Relaxed structures from a DFT study of an adlayer of SiCl on Si-terminated MnP-type RhSi(011) (axes b < a < c)

They can include metastable forms and reference structures, such as a clean host or a free molecule. Learned potentials proposed many of the starting structures, and made any amorphous part.

A slab (Cl18Rh48Si66), relaxed in rev-vdW-DF2 with the first 48 atoms held:
132
Lattice="13.2151 0 0 -5.5688 11.9845 0 0 0 25" pbc="T T F"
Si 12.645 1.027 6
Si 5.431 1.414 6
Si 7.949 4.023 6
Si 0.735 4.41 6
Si 3.253 7.019 6
Si 9.255 7.406 6
Si -1.443 10.016 6
Si 4.559 10.403 6
Rh 10.353 0.718 6.726
Rh 1.421 2.201 6.726
Rh 5.657 3.714 6.726
Rh 9.94 5.197 6.726
Rh 0.961 6.71 6.726
Rh 5.244 8.194 6.726
Rh -3.735 9.707 6.726
Rh 0.548 11.19 6.726
Rh 3.475 0.243 6.992
Rh 7.711 1.756 6.992
Rh -1.221 3.239 6.992
Rh 3.015 4.752 6.992
Rh 7.298 6.235 6.992
Rh -1.681 7.748 6.992
Rh 2.602 9.231 6.992
Rh 6.838 10.744 6.992
Si 3.701 2.543 7.718
Si 9.702 2.93 7.718
Si -0.995 5.539 7.718
Si 5.006 5.926 7.718
Si 7.524 8.535 7.718
Si 0.31 8.922 7.718
Si 2.828 11.531 7.718
Si -4.386 11.918 7.718
Si 0.161 2.173 8.795
Si 6.162 2.559 8.795
Si 8.68 5.169 8.795
Si 1.466 5.556 8.795
Si 3.984 8.165 8.795
Si -3.23 8.552 8.795
Si -0.712 11.161 8.795
Si 5.289 11.548 8.795
Rh 6.848 0.35 9.521
Rh 11.084 1.863 9.521
Rh 2.152 3.346 9.521
Rh 6.388 4.859 9.521
Rh -2.544 6.343 9.521
Rh 1.692 7.856 9.521
Rh 5.975 9.339 9.521
Rh -3.004 10.852 9.521
Rh 4.214 1.402 9.766
Rh 8.453 2.947 9.783
Rh -0.481 4.396 9.76
Rh 3.754 5.927 9.802
Rh 8.04 7.394 9.775
Rh -0.922 8.928 9.817
Rh 3.345 10.377 9.793
Rh 7.58 11.899 9.8
Si 9.118 0.727 10.402
Si 1.929 1.108 10.483
Si 4.421 3.715 10.487
Si 10.436 4.114 10.481
Si -0.264 6.704 10.48
Si 5.743 7.073 10.534
Si 8.282 9.684 10.514
Si 1.128 10.014 10.554
Si 5.563 0.294 11.519
Si 11.582 0.722 11.558
Si 0.898 3.36 11.623
Si 6.924 3.769 11.628
Si 9.469 6.372 11.608
Si 2.212 6.834 11.631
Si 4.71 9.324 11.555
Si -2.439 9.766 11.594
Rh 7.574 1.509 12.167
Rh 11.777 3.063 12.224
Rh 3.264 0.08 12.267
Rh 7.127 6.105 12.28
Rh 6.747 10.508 12.335
Rh 2.893 4.457 12.379
Rh 0.285 5.558 12.443
Rh -1.764 7.523 12.379
Rh 4.058 11.538 12.459
Rh 0.605 1.067 12.554
Rh 4.933 2.535 12.563
Rh 9.168 4.132 12.629
Rh 2.549 9.087 12.595
Rh -0.182 10.062 12.58
Rh 4.416 6.987 12.708
Rh 8.85 8.63 12.695
Si 6.443 8.267 13.232
Si 9.735 1.922 13.29
Si 5.266 4.789 13.411
Si -1.947 5.242 13.377
Si 0.525 7.903 13.387
Si -4.224 10.975 13.492
Si 1.839 11.227 13.488
Si 2.515 2.323 13.566
Si 6.372 1.456 14.114
Si 12.269 1.787 14.148
Si 5.378 10.633 14.242
Si 2.693 5.698 14.302
Si -2.594 8.54 14.297
Si 4.235 0.58 14.372
Si 8.102 7.223 14.517
Si 4.263 8.511 14.608
Si 8.372 4.934 14.726
Si -1.127 10.315 14.761
Si 10.268 0.702 15.324
Si 0.867 6.713 15.342
Si 6.18 5.14 15.61
Cl 7.293 2.299 15.74
Cl -0.329 3.184 15.662
Si -1.14 5.495 15.71
Si -4.058 11.515 15.829
Si 2.616 11.595 15.874
Si 2.327 1.764 16.014
Cl 3.33 4.68 16.097
Cl -2.378 7.492 16.236
Si 5.511 7.316 16.272
Cl 0.012 9.854 16.422
Cl 9.43 4.513 16.508
Cl 3.278 9.688 16.61
Cl 7.539 8.142 16.713
Cl 7.264 11.414 16.713
Cl 4.331 1.5 16.767
Cl 10.539 1.5 17.261
Cl 1.487 7.178 17.283
Cl -3.041 10.499 17.355
Cl 6.169 4.391 17.584
Cl 7.432 0.094 17.776
Cl -1.077 5.18 17.803
Cl 1.604 2.437 17.876
Cl 4.817 7.388 18.224

A slab (Cl18Rh48Si66), relaxed in rev-vdW-DF2 with the first 48 atoms held:
132
Lattice="13.2151 0 0 -5.5688 11.9845 0 0 0 25" pbc="T T F"
Si 12.645 1.027 6
Si 5.431 1.414 6
Si 7.949 4.023 6
Si 0.735 4.41 6
Si 3.253 7.019 6
Si 9.255 7.406 6
Si -1.443 10.016 6
Si 4.559 10.403 6
Rh 10.353 0.718 6.726
Rh 1.421 2.201 6.726
Rh 5.657 3.714 6.726
Rh 9.94 5.197 6.726
Rh 0.961 6.71 6.726
Rh 5.244 8.194 6.726
Rh -3.735 9.707 6.726
Rh 0.548 11.19 6.726
Rh 3.475 0.243 6.992
Rh 7.711 1.756 6.992
Rh -1.221 3.239 6.992
Rh 3.015 4.752 6.992
Rh 7.298 6.235 6.992
Rh -1.681 7.748 6.992
Rh 2.602 9.231 6.992
Rh 6.838 10.744 6.992
Si 3.701 2.543 7.718
Si 9.702 2.93 7.718
Si -0.995 5.539 7.718
Si 5.006 5.926 7.718
Si 7.524 8.535 7.718
Si 0.31 8.922 7.718
Si 2.828 11.531 7.718
Si -4.386 11.918 7.718
Si 0.161 2.173 8.795
Si 6.162 2.559 8.795
Si 8.68 5.169 8.795
Si 1.466 5.556 8.795
Si 3.984 8.165 8.795
Si -3.23 8.552 8.795
Si -0.712 11.161 8.795
Si 5.289 11.548 8.795
Rh 6.848 0.35 9.521
Rh 11.084 1.863 9.521
Rh 2.152 3.346 9.521
Rh 6.388 4.859 9.521
Rh -2.544 6.343 9.521
Rh 1.692 7.856 9.521
Rh 5.975 9.339 9.521
Rh -3.004 10.852 9.521
Rh 4.231 1.408 9.768
Rh 8.456 2.925 9.783
Rh -0.486 4.398 9.822
Rh 3.755 5.904 9.775
Rh 8.055 7.4 9.768
Rh -0.936 8.917 9.783
Rh 3.337 10.391 9.822
Rh 7.578 11.896 9.775
Si 9.142 0.712 10.476
Si 1.962 1.09 10.453
Si 4.437 3.686 10.532
Si -0.25 6.704 10.476
Si 5.785 7.083 10.453
Si 8.261 9.678 10.532
Si 10.443 4.078 10.554
Si 1.05 10.07 10.554
Si 6.908 3.803 11.525
Si -2.484 9.796 11.525
Si 5.602 0.355 11.612
Si 11.575 0.783 11.583
Si 0.905 3.37 11.618
Si 9.424 6.347 11.612
Si 2.183 6.776 11.583
Si 4.728 9.363 11.618
Rh 7.616 1.48 12.243
Rh -1.776 7.472 12.242
Rh 3.292 0.142 12.277
Rh 7.115 6.134 12.276
Rh 0.609 1.035 12.42
Rh 2.931 4.508 12.379
Rh 4.432 7.027 12.42
Rh 6.754 10.5 12.379
Rh -1.368 3.087 12.466
Rh 0.299 5.559 12.522
Rh 2.456 9.08 12.467
Rh 4.122 11.552 12.523
Rh 9.107 4.074 12.661
Rh -0.285 10.066 12.661
Rh 5.049 2.593 12.774
Rh 8.872 8.586 12.774
Si 5.208 4.939 13.347
Si -4.184 10.932 13.347
Si 9.884 1.915 13.367
Si 2.564 2.312 13.39
Si -1.984 5.309 13.433
Si 0.492 7.907 13.368
Si 6.387 8.303 13.39
Si 1.84 11.302 13.434
Si 7.153 2.89 13.992
Si -2.239 8.882 13.992
Si -0.527 1.918 14.377
Si 2.304 5.532 14.37
Si 3.297 7.911 14.377
Si 6.126 11.524 14.37
Si 4.483 1.308 14.711
Si 8.309 5.007 14.694
Si 8.306 7.3 14.711
Si -1.082 10.999 14.695
Si 10.011 0.789 15.411
Si 0.619 6.78 15.411
Si 1.537 1.669 15.541
Si 6.05 5.403 15.495
Si 5.36 7.661 15.542
Si -3.341 11.396 15.495
Si -1.387 5.605 15.822
Si 2.437 11.598 15.823
Cl 7.291 2.125 15.943
Cl -2.101 8.117 15.943
Cl 3.101 4.632 16.092
Cl 6.923 10.624 16.092
Cl -0.76 3.591 16.187
Cl 3.064 9.583 16.189
Cl 9.286 4.37 16.453
Cl -0.106 10.36 16.453
Cl 4.436 1.732 16.765
Cl 8.258 7.724 16.765
Cl 10.691 1.292 17.32
Cl 1.3 7.282 17.32
Cl 6.019 4.736 17.46
Cl -3.373 10.729 17.46
Cl 1.464 2.103 17.587
Cl 5.287 8.095 17.587
Cl -1.701 5.918 17.9
Cl 2.121 11.911 17.901

A slab (Cl18Rh48Si66), relaxed in rev-vdW-DF2 with the first 48 atoms held:
132
Lattice="13.2151 0 0 -5.5688 11.9845 0 0 0 25" pbc="T T F"
Si 12.645 1.027 6
Si 5.431 1.414 6
Si 7.949 4.023 6
Si 0.735 4.41 6
Si 3.253 7.019 6
Si 9.255 7.406 6
Si -1.443 10.016 6
Si 4.559 10.403 6
Rh 10.353 0.718 6.726
Rh 1.421 2.201 6.726
Rh 5.657 3.714 6.726
Rh 9.94 5.197 6.726
Rh 0.961 6.71 6.726
Rh 5.244 8.194 6.726
Rh -3.735 9.707 6.726
Rh 0.548 11.19 6.726
Rh 3.475 0.243 6.992
Rh 7.711 1.756 6.992
Rh -1.221 3.239 6.992
Rh 3.015 4.752 6.992
Rh 7.298 6.235 6.992
Rh -1.681 7.748 6.992
Rh 2.602 9.231 6.992
Rh 6.838 10.744 6.992
Si 3.701 2.543 7.718
Si 9.702 2.93 7.718
Si -0.995 5.539 7.718
Si 5.006 5.926 7.718
Si 7.524 8.535 7.718
Si 0.31 8.922 7.718
Si 2.828 11.531 7.718
Si -4.386 11.918 7.718
Si 0.161 2.173 8.795
Si 6.162 2.559 8.795
Si 8.68 5.169 8.795
Si 1.466 5.556 8.795
Si 3.984 8.165 8.795
Si -3.23 8.552 8.795
Si -0.712 11.161 8.795
Si 5.289 11.548 8.795
Rh 6.848 0.35 9.521
Rh 11.084 1.863 9.521
Rh 2.152 3.346 9.521
Rh 6.388 4.859 9.521
Rh -2.544 6.343 9.521
Rh 1.692 7.856 9.521
Rh 5.975 9.339 9.521
Rh -3.004 10.852 9.521
Rh 4.22 1.399 9.753
Rh 8.454 2.944 9.806
Rh -0.484 4.398 9.791
Rh 3.752 5.908 9.764
Rh 8.056 7.406 9.765
Rh -0.931 8.92 9.791
Rh 3.351 10.386 9.815
Rh 7.567 11.889 9.78
Si 9.126 0.718 10.483
Si 1.954 1.076 10.457
Si 4.445 3.693 10.494
Si 10.45 4.099 10.517
Si -0.272 6.704 10.488
Si 5.785 7.082 10.455
Si 8.242 9.688 10.54
Si 1.095 10.055 10.484
Si -2.481 9.755 11.542
Si 5.586 0.336 11.55
Si 11.561 0.775 11.584
Si 0.88 3.359 11.599
Si 9.437 6.372 11.613
Si 2.176 6.756 11.577
Si 4.732 9.363 11.629
Si 6.921 3.79 11.653
Rh 7.581 1.526 12.247
Rh 3.289 0.067 12.269
Rh 2.892 4.478 12.315
Rh 7.114 6.133 12.258
Rh -1.782 7.533 12.319
Rh 0.623 1.022 12.425
Rh -1.384 3.071 12.37
Rh 4.434 6.98 12.431
Rh 6.717 10.526 12.428
Rh 0.271 5.551 12.497
Rh 2.476 9.031 12.459
Rh -0.212 10.057 12.511
Rh 4.082 11.574 12.523
Rh 4.92 2.531 12.621
Rh 9.159 4.133 12.607
Rh 8.8 8.6 12.746
Si 5.232 4.84 13.321
Si 9.745 1.993 13.418
Si 2.542 2.284 13.366
Si -2.003 5.305 13.413
Si 0.457 7.892 13.377
Si 6.334 8.308 13.403
Si -4.169 10.918 13.37
Si 1.815 11.21 13.424
Si 6.412 1.524 14.206
Si -2.474 8.74 14.171
Si -0.632 2.035 14.34
Si 2.368 5.489 14.311
Si 5.99 11.729 14.322
Si 3.268 7.832 14.353
Si -1.271 10.732 14.524
Si 8.33 5.016 14.669
Si 8.241 7.296 14.679
Si 4.185 1.04 14.753
Si 0.643 6.657 15.36
Si 9.803 0.789 15.463
Si 1.407 1.871 15.51
Si 6.083 5.387 15.477
Si 5.301 7.628 15.528
Si -4.096 11.513 15.664
Cl 7.235 2.532 15.806
Si -1.406 5.534 15.829
Si 2.268 11.549 15.862
Cl 3.208 4.601 16.014
Cl -1.317 3.309 16.077
Cl -2.181 7.83 16.109
Cl -0.127 10.118 16.218
Cl 7.032 10.951 16.246
Cl 3.117 9.754 16.43
Cl 9.235 4.732 16.597
Cl 8.121 7.979 16.664
Cl 4.309 1.607 16.768
Cl 1.401 7.23 17.221
Cl -3.248 10.83 17.419
Cl 10.363 1.158 17.456
Cl 1.324 2.459 17.52
Cl 5.989 4.825 17.491
Cl 5.209 8.074 17.575
Cl 7.183 0.148 17.769
Cl -1.351 5.603 17.963

A slab (Cl18Rh48Si66), relaxed in rev-vdW-DF2 with the first 48 atoms held:
132
Lattice="13.2151 0 0 -5.5688 11.9845 0 0 0 25" pbc="T T F"
Si 12.645 1.027 6
Si 5.431 1.414 6
Si 7.949 4.023 6
Si 0.735 4.41 6
Si 3.253 7.019 6
Si 9.255 7.406 6
Si -1.443 10.016 6
Si 4.559 10.403 6
Rh 10.353 0.718 6.726
Rh 1.421 2.201 6.726
Rh 5.657 3.714 6.726
Rh 9.94 5.197 6.726
Rh 0.961 6.71 6.726
Rh 5.244 8.194 6.726
Rh -3.735 9.707 6.726
Rh 0.548 11.19 6.726
Rh 3.475 0.243 6.992
Rh 7.711 1.756 6.992
Rh -1.221 3.239 6.992
Rh 3.015 4.752 6.992
Rh 7.298 6.235 6.992
Rh -1.681 7.748 6.992
Rh 2.602 9.231 6.992
Rh 6.838 10.744 6.992
Si 3.701 2.543 7.718
Si 9.702 2.93 7.718
Si -0.995 5.539 7.718
Si 5.006 5.926 7.718
Si 7.524 8.535 7.718
Si 0.31 8.922 7.718
Si 2.828 11.531 7.718
Si -4.386 11.918 7.718
Si 0.161 2.173 8.795
Si 6.162 2.559 8.795
Si 8.68 5.169 8.795
Si 1.466 5.556 8.795
Si 3.984 8.165 8.795
Si -3.23 8.552 8.795
Si -0.712 11.161 8.795
Si 5.289 11.548 8.795
Rh 6.848 0.35 9.521
Rh 11.084 1.863 9.521
Rh 2.152 3.346 9.521
Rh 6.388 4.859 9.521
Rh -2.544 6.343 9.521
Rh 1.692 7.856 9.521
Rh 5.975 9.339 9.521
Rh -3.004 10.852 9.521
Rh 4.22 1.399 9.753
Rh 8.454 2.943 9.806
Rh -0.485 4.398 9.791
Rh 3.752 5.908 9.764
Rh 8.056 7.407 9.765
Rh -0.931 8.919 9.791
Rh 3.351 10.386 9.814
Rh 7.566 11.889 9.779
Si 9.126 0.718 10.483
Si 1.953 1.076 10.457
Si 4.445 3.693 10.493
Si 10.45 4.099 10.517
Si -0.273 6.704 10.488
Si 5.785 7.081 10.456
Si 8.242 9.689 10.538
Si 1.095 10.055 10.483
Si -2.481 9.754 11.542
Si 5.586 0.336 11.55
Si 11.56 0.774 11.584
Si 0.879 3.358 11.599
Si 9.438 6.371 11.612
Si 2.176 6.753 11.575
Si 4.731 9.361 11.628
Si 6.92 3.79 11.652
Rh 7.58 1.524 12.247
Rh 3.288 0.067 12.27
Rh 2.892 4.476 12.314
Rh 7.114 6.133 12.26
Rh -1.782 7.531 12.318
Rh 0.622 1.02 12.426
Rh -1.385 3.069 12.37
Rh 4.433 6.978 12.43
Rh 6.717 10.525 12.426
Rh 0.271 5.55 12.496
Rh 2.474 9.028 12.457
Rh -0.213 10.056 12.512
Rh 4.082 11.573 12.523
Rh 4.92 2.53 12.62
Rh 9.158 4.132 12.606
Rh 8.799 8.598 12.744
Si 5.232 4.839 13.321
Si 9.745 1.992 13.417
Si 2.542 2.283 13.365
Si -2.003 5.303 13.412
Si 0.456 7.891 13.376
Si 6.333 8.307 13.403
Si -4.17 10.917 13.367
Si 1.814 11.209 13.421
Si 6.412 1.525 14.206
Si -2.477 8.739 14.17
Si -0.632 2.037 14.342
Si 2.368 5.489 14.308
Si 5.996 11.729 14.322
Si 3.266 7.832 14.353
Si -1.271 10.728 14.526
Si 4.185 1.037 14.749
Si 8.331 5.011 14.669
Si 8.241 7.291 14.674
Si 0.643 6.655 15.359
Si 9.807 0.788 15.46
Si 1.409 1.869 15.508
Si 6.084 5.386 15.476
Si 5.3 7.627 15.527
Si -4.091 11.51 15.662
Cl 7.235 2.53 15.809
Si -1.41 5.537 15.828
Si 2.27 11.551 15.856
Cl 3.206 4.601 16.012
Cl -1.317 3.307 16.078
Cl -2.184 7.83 16.109
Cl -0.133 10.119 16.222
Cl 7.033 10.95 16.243
Cl 3.11 9.748 16.415
Cl 9.234 4.731 16.597
Cl 8.118 7.977 16.658
Cl 4.309 1.604 16.764
Cl 1.397 7.229 17.222
Cl -3.249 10.828 17.421
Cl 10.364 1.154 17.454
Cl 1.325 2.455 17.518
Cl 5.989 4.825 17.49
Cl 5.205 8.074 17.574
Cl 7.189 0.141 17.767
Cl -1.354 5.603 17.963

A slab (Cl20Rh48Si68), relaxed in rev-vdW-DF2 with the first 48 atoms held:
136
Lattice="13.2151 0 0 -5.5688 11.9845 0 0 0 25" pbc="T T F"
Si 12.645 1.027 6
Si 5.431 1.414 6
Si 7.949 4.023 6
Si 0.735 4.41 6
Si 3.253 7.019 6
Si 9.255 7.406 6
Si -1.443 10.016 6
Si 4.559 10.403 6
Rh 10.353 0.718 6.726
Rh 1.421 2.201 6.726
Rh 5.657 3.714 6.726
Rh 9.94 5.197 6.726
Rh 0.961 6.71 6.726
Rh 5.244 8.194 6.726
Rh -3.735 9.707 6.726
Rh 0.548 11.19 6.726
Rh 3.475 0.243 6.992
Rh 7.711 1.756 6.992
Rh -1.221 3.239 6.992
Rh 3.015 4.752 6.992
Rh 7.298 6.235 6.992
Rh -1.681 7.748 6.992
Rh 2.602 9.231 6.992
Rh 6.838 10.744 6.992
Si 3.701 2.543 7.718
Si 9.702 2.93 7.718
Si -0.995 5.539 7.718
Si 5.006 5.926 7.718
Si 7.524 8.535 7.718
Si 0.31 8.922 7.718
Si 2.828 11.531 7.718
Si -4.386 11.918 7.718
Si 0.161 2.173 8.795
Si 6.162 2.559 8.795
Si 8.68 5.169 8.795
Si 1.466 5.556 8.795
Si 3.984 8.165 8.795
Si -3.23 8.552 8.795
Si -0.712 11.161 8.795
Si 5.289 11.548 8.795
Rh 6.848 0.35 9.521
Rh 11.084 1.863 9.521
Rh 2.152 3.346 9.521
Rh 6.388 4.859 9.521
Rh -2.544 6.343 9.521
Rh 1.692 7.856 9.521
Rh 5.975 9.339 9.521
Rh -3.004 10.852 9.521
Rh 4.226 1.408 9.799
Rh -0.463 4.398 9.782
Rh 8.054 7.403 9.79
Rh -0.935 8.921 9.794
Rh 3.345 10.4 9.802
Rh 7.579 11.922 9.798
Rh 8.439 2.925 9.863
Rh 3.753 5.919 9.864
Si -0.279 6.729 10.449
Si 8.235 9.743 10.445
Si 9.094 0.75 10.466
Si 4.403 3.728 10.483
Si 10.479 4.064 10.54
Si 5.784 7.069 10.534
Si 1.952 1.06 10.57
Si 1.069 10.065 10.563
Si 5.658 0.379 11.578
Si 11.623 0.759 11.586
Si 0.966 3.328 11.565
Si 6.916 3.766 11.603
Si 9.493 6.338 11.571
Si 2.243 6.762 11.595
Si 4.78 9.368 11.577
Si -2.435 9.757 11.58
Rh 3.363 0.026 12.398
Rh -1.339 3.019 12.353
Rh 7.194 6.054 12.37
Rh -1.707 7.494 12.386
Rh 8.777 8.517 12.429
Rh 2.493 9.041 12.403
Rh 6.791 10.507 12.397
Rh 4.889 2.567 12.516
Rh 0.251 5.51 12.46
Rh 4.004 11.545 12.463
Rh 0.736 1.023 12.715
Rh 7.588 1.646 12.75
Rh 9.266 4.086 12.724
Rh 2.909 4.612 12.713
Rh 4.556 7.072 12.696
Rh -0.144 10.008 12.7
Si 5.354 4.823 13.403
Si 0.671 7.761 13.393
Si -4.013 10.757 13.449
Si 10.04 1.812 13.45
Si -1.887 5.243 13.592
Si 6.611 8.22 13.555
Si 1.87 11.153 13.649
Si 2.774 2.196 13.681
Si 5.773 1.253 14.239
Si 1.077 4.206 14.209
Si 8.607 5.712 14.308
Si -3.38 7.726 14.298
Si 3.953 8.663 14.346
Si 5.082 10.739 14.317
Si -0.283 2.33 14.431
Si 7.882 3.227 14.549
Si 3.229 6.141 14.541
Si -1.062 11.301 14.473
Si 7.108 11.818 14.539
Si -1.356 8.79 14.555
Si 6.546 5.113 15.51
Si 1.895 8.011 15.536
Si 10.917 2.321 15.685
Si -3.059 11.236 15.708
Cl 0.757 5.188 16.003
Si 2.624 1.604 16.147
Cl 5.485 2.164 16.07
Si -1.993 4.677 16.105
Si 6.706 7.581 16.095
Cl 8.91 8.422 16.132
Si 1.959 10.458 16.137
Cl 4.143 11.403 16.164
Cl 3.75 5.106 16.308
Cl 8.43 2.342 16.425
Cl -1.012 7.938 16.459
Cl 7.422 11.129 16.521
Cl 4.8 8.313 16.758
Cl 0.016 11.041 16.797
Cl 0.767 2.176 16.919
Cl 9.412 5.421 16.888
Cl 6.464 4.558 17.554
Cl 1.908 7.418 17.571
Cl 11.109 1.62 17.668
Cl -2.862 10.551 17.694
Cl 3.471 1.857 18.074
Cl -1.181 4.793 18.073
Cl 7.19 7.537 18.208
Cl 2.47 10.441 18.236
